Relaxed structures: SiH on PtO2

In the stack, the two sheets are strained by up to about 3% to share a cell.

The stack (H18O26Pt13Si18), relaxed in r2SCAN+rVV10:
75
Lattice="11.4056 0 0 -5.7028 9.8775 0 0 0 21.8816" pbc="T T F"
O 6.581 0.253 7.028
O 3.507 1.012 7.027
O 0.437 1.772 7.029
O 8.775 2.532 7.029
O 5.703 3.292 7.026
O 2.631 4.053 7.026
O -0.438 4.812 7.029
O 7.897 5.572 7.027
O 4.826 6.334 7.027
O 1.754 7.094 7.028
O -1.317 7.851 7.029
O -4.388 8.612 7.029
O 3.948 9.373 7.029
Pt 5.264 1.519 7.946
Pt 2.193 2.28 7.948
Pt 7.458 3.799 7.946
Pt 4.386 4.559 7.943
Pt 1.316 5.32 7.948
Pt 6.58 6.838 7.949
Pt 3.51 7.599 7.949
Pt 0 0 7.951
Pt 8.335 0.76 7.951
Pt -0.877 3.039 7.951
Pt -1.754 6.078 7.95
Pt 0.438 8.358 7.95
Pt -2.633 9.117 7.951
O 1.754 0.509 8.871
O 10.089 1.266 8.874
O 7.015 2.025 8.867
O 3.948 2.789 8.861
O 0.879 3.55 8.87
O -2.194 4.304 8.871
O 6.142 5.062 8.862
O 3.074 5.826 8.865
O 0.001 6.586 8.873
O -3.07 7.343 8.872
O 5.267 8.103 8.871
O 2.192 8.864 8.872
O -0.88 9.626 8.87
H 0.309 2.363 11.161
H 4.112 2.363 11.167
H 7.916 2.366 11.163
H -1.591 5.659 11.161
H 2.208 5.657 11.164
H 6.012 5.66 11.166
H -3.492 8.95 11.161
H 0.311 8.95 11.162
H 4.111 8.951 11.16
Si 4.111 8.95 12.65
Si 0.309 2.364 12.65
Si 4.112 2.363 12.655
Si 7.915 2.365 12.652
Si -1.591 5.658 12.65
Si 2.209 5.657 12.653
Si 6.012 5.659 12.654
Si -3.492 8.949 12.65
Si 0.31 8.949 12.651
Si 0.311 0.169 13.4
Si 4.114 0.169 13.402
Si 7.915 0.17 13.401
Si -1.589 3.462 13.401
Si 2.212 3.461 13.401
Si 6.015 3.462 13.402
Si -3.49 6.755 13.401
Si 0.311 6.754 13.402
Si 4.113 6.755 13.401
H 0.31 0.17 14.891
H 4.112 0.169 14.892
H 7.914 0.17 14.891
H -1.59 3.463 14.891
H 2.21 3.462 14.891
H 6.013 3.463 14.892
H -3.491 6.755 14.891
H 0.309 6.755 14.892
H 4.111 6.756 14.891
